Relaxed structures: P63/mmc Ru(10-10) on Pnma MoO3(100)

6 cells of Ru(10-10) on 5 of MoO3(100), with [1-210] along [02-1]; the film is strained by +4.5% and −0.4% in the plane and −1.0% along its normal. The learned potential PET-MAD placed the film on the substrate, for up to three pairs of terminations. DFT then relaxed up to 6 Å on each side of the interface, with the rest of the substrate held and the rest of the film rigid, and the same atoms of each slab alone.

The interface (Mo30O90Ru60), relaxed in r2SCAN+rVV10:
180
Lattice="-7.3737 3.9015 0 -3.6869 -7.8029 0 0 0 44.8" pbc="T T F"
O -10.141 -3.789 6.77
O -6.455 -3.789 6.77
O -2.768 -3.789 6.77
O -6.455 0.112 6.77
O -2.768 0.112 6.77
Mo -10.141 -3.619 8.427
Mo -6.454 -3.619 8.427
Mo -2.768 -3.619 8.427
Mo -6.454 0.282 8.427
Mo -2.768 0.282 8.427
O -6.456 -5.787 8.643
O -2.769 -5.787 8.643
O -6.456 -1.886 8.643
O -2.769 -1.886 8.643
O -6.456 2.015 8.643
O -8.299 -3.917 8.967
O -4.612 -3.917 8.967
O -8.299 -0.015 8.967
O -4.612 -0.015 8.967
O -0.925 -0.015 8.967
O -10.143 -3.9 10.804
O -6.456 -3.9 10.804
O -2.77 -3.9 10.804
O -6.456 0.001 10.804
O -2.77 0.001 10.804
O -4.614 -5.923 11.104
O -8.301 -2.022 11.104
O -4.614 -2.022 11.104
O -8.3 1.88 11.104
O -4.614 1.88 11.104
Mo -8.297 -4.194 11.332
Mo -4.61 -4.194 11.332
Mo -8.297 -0.292 11.332
Mo -4.61 -0.292 11.332
Mo -0.923 -0.292 11.332
O -8.296 -4.035 12.997
O -4.609 -4.035 12.997
O -8.296 -0.134 12.997
O -4.609 -0.134 12.997
O -0.922 -0.134 12.997
O -6.452 -5.986 13.592
O -10.139 -2.085 13.592
O -6.452 -2.085 13.592
O -2.765 -2.085 13.592
O -6.452 1.817 13.592
Mo -6.452 -6.152 15.258
Mo -10.139 -2.25 15.258
Mo -6.452 -2.25 15.258
Mo -2.765 -2.25 15.258
Mo -6.452 1.651 15.258
O -10.139 -3.984 15.48
O -6.452 -3.984 15.48
O -2.765 -3.984 15.48
O -6.452 -0.082 15.48
O -2.765 -0.082 15.48
O -4.609 -5.853 15.788
O -8.296 -1.951 15.788
O -4.609 -1.951 15.788
O -0.922 -1.951 15.788
O -4.609 1.95 15.788
O -6.452 -5.852 17.608
O -2.765 -5.852 17.608
O -6.452 -1.95 17.608
O -2.765 -1.95 17.608
O -6.452 1.951 17.608
O -8.296 -3.819 17.917
O -4.609 -3.819 17.917
O -8.296 0.082 17.917
O -4.609 0.082 17.917
O -0.922 0.082 17.917
Mo -4.609 -5.553 18.139
Mo -8.296 -1.651 18.139
Mo -4.609 -1.651 18.139
Mo -0.922 -1.651 18.139
Mo -4.609 2.25 18.139
O -4.609 -5.718 19.805
O -8.296 -1.817 19.805
O -4.609 -1.817 19.805
O -0.922 -1.817 19.805
O -4.609 2.085 19.805
O -10.139 -3.767 20.4
O -6.452 -3.767 20.4
O -2.765 -3.767 20.4
O -6.452 0.134 20.4
O -2.765 0.134 20.4
Mo -10.136 -3.64 22.06
Mo -6.457 -3.649 22.069
Mo -2.779 -3.647 22.061
Mo -6.479 0.276 22.061
Mo -2.751 0.284 22.058
O -2.758 -5.773 22.307
O -6.463 -5.746 22.277
O -6.448 -1.881 22.272
O -2.762 -1.886 22.28
O -6.463 2.049 22.287
O -4.613 0.046 22.591
O -4.6 -3.896 22.716
O -8.333 0.005 22.705
O -0.893 0.078 22.672
O -8.316 -3.834 22.765
O -6.427 0.011 24.28
O -2.788 0.029 24.29
O -6.458 -3.826 24.489
O -8.268 1.938 24.562
O -2.751 -3.887 24.681
O -10.166 -3.816 24.723
O -4.585 -2.045 24.765
Mo -4.608 -0.288 24.753
O -4.61 1.95 24.841
O -4.668 -5.931 24.916
Mo -4.631 -4.158 24.933
Mo -8.291 -4.124 24.949
Mo -8.246 -0.155 24.93
Mo -0.97 -0.246 24.906
O -8.25 -1.909 25.035
O -4.626 -0.085 26.486
O -1.402 -0.423 26.615
O -7.838 0.321 26.592
O -4.881 -4.017 26.745
O -8.127 -3.95 26.796
Ru -6.453 -3.941 28.23
Ru -4.054 -5.227 28.265
Ru -8.86 -2.615 28.252
Ru -2.137 -1.263 28.282
Ru -7.118 1.194 28.265
Ru -4.611 -0.013 28.37
Ru -1.891 -3.96 29.024
Ru -11.039 -3.901 29.024
Ru -4.283 -2.606 29.026
Ru -6.755 -1.342 29.038
Ru -2.475 1.284 29.04
Ru -4.968 2.57 29.008
Ru -5.241 -4.583 30.514
Ru -7.691 -3.273 30.512
Ru -10.146 -1.979 30.513
Ru -3.382 -0.702 30.532
Ru -5.868 0.659 30.523
Ru -8.309 1.919 30.497
Ru -3.078 -3.284 31.256
Ru -5.544 -1.972 31.269
Ru -8.005 -0.681 31.268
Ru -1.232 0.628 31.27
Ru -3.704 1.922 31.266
Ru -6.166 3.23 31.253
Ru -4.008 -5.228 32.837
Ru -6.464 -3.929 32.822
Ru -8.92 -2.63 32.835
Ru -2.155 -1.335 32.844
Ru -4.622 -0.027 32.843
Ru -7.087 1.282 32.842
Ru -1.856 -3.929 33.566
Ru -4.314 -2.628 33.566
Ru -6.772 -1.328 33.566
Ru -0.012 -0.027 33.566
Ru -2.47 1.273 33.566
Ru -4.928 2.574 33.566
Ru -2.777 -5.88 35.15
Ru -5.235 -4.579 35.15
Ru -7.693 -3.279 35.15
Ru -3.392 -0.678 35.15
Ru -5.85 0.623 35.15
Ru -8.308 1.923 35.15
Ru -3.084 -3.275 35.902
Ru -5.542 -1.975 35.902
Ru -8 -0.674 35.902
Ru -1.24 0.626 35.902
Ru -3.698 1.927 35.902
Ru -6.156 3.227 35.902
Ru -4.005 -5.227 37.42
Ru -6.463 -3.926 37.42
Ru -8.921 -2.626 37.42
Ru -2.161 -1.325 37.42
Ru -4.619 -0.025 37.42
Ru -7.077 1.276 37.42
Ru -1.855 -3.926 38.053
Ru -4.313 -2.626 38.053
Ru -6.771 -1.325 38.053
Ru -0.012 -0.025 38.053
Ru -2.47 1.276 38.053
Ru -4.928 2.576 38.053

The strained slab of P63/mmc Ru(10-10) alone (Ru60), relaxed in r2SCAN+rVV10:
60
Lattice="-7.3737 3.9015 0 -3.6869 -7.8029 0 0 0 23.04" pbc="T T F"
Ru -4.022 -5.262 6.644
Ru -6.48 -3.962 6.644
Ru -8.938 -2.661 6.644
Ru -2.178 -1.361 6.644
Ru -4.636 -0.06 6.644
Ru -7.094 1.24 6.644
Ru -4.329 -2.661 7.327
Ru -6.787 -1.361 7.327
Ru -9.244 -0.06 7.327
Ru -2.485 1.24 7.327
Ru -4.943 2.541 7.327
Ru -7.401 3.841 7.327
Ru -5.251 -4.612 8.826
Ru -7.709 -3.312 8.826
Ru -10.166 -2.011 8.826
Ru -3.407 -0.71 8.826
Ru -5.865 0.59 8.826
Ru -8.323 1.89 8.826
Ru -3.1 -3.311 9.588
Ru -5.558 -2.011 9.588
Ru -8.016 -0.71 9.588
Ru -1.257 0.59 9.588
Ru -3.715 1.891 9.588
Ru -6.172 3.191 9.588
Ru -4.021 -5.262 11.159
Ru -6.479 -3.962 11.159
Ru -8.937 -2.661 11.159
Ru -2.178 -1.361 11.159
Ru -4.636 -0.06 11.159
Ru -7.094 1.24 11.159
Ru -4.329 -2.662 11.881
Ru -6.787 -1.361 11.881
Ru -9.245 -0.061 11.881
Ru -2.485 1.24 11.881
Ru -4.943 2.54 11.881
Ru -7.401 3.841 11.881
Ru -5.25 -4.612 13.466
Ru -7.708 -3.312 13.466
Ru -10.166 -2.011 13.466
Ru -3.407 -0.711 13.466
Ru -5.865 0.589 13.466
Ru -8.323 1.89 13.466
Ru -3.099 -3.308 14.218
Ru -5.557 -2.008 14.218
Ru -8.015 -0.707 14.218
Ru -1.255 0.593 14.218
Ru -3.713 1.894 14.218
Ru -6.171 3.194 14.218
Ru -4.02 -5.26 15.735
Ru -6.478 -3.959 15.735
Ru -8.936 -2.659 15.735
Ru -2.176 -1.358 15.735
Ru -4.634 -0.058 15.735
Ru -7.092 1.242 15.735
Ru -1.87 -3.96 16.368
Ru -4.328 -2.659 16.368
Ru -6.786 -1.359 16.368
Ru -0.027 -0.058 16.368
Ru -2.485 1.242 16.368
Ru -4.943 2.543 16.368
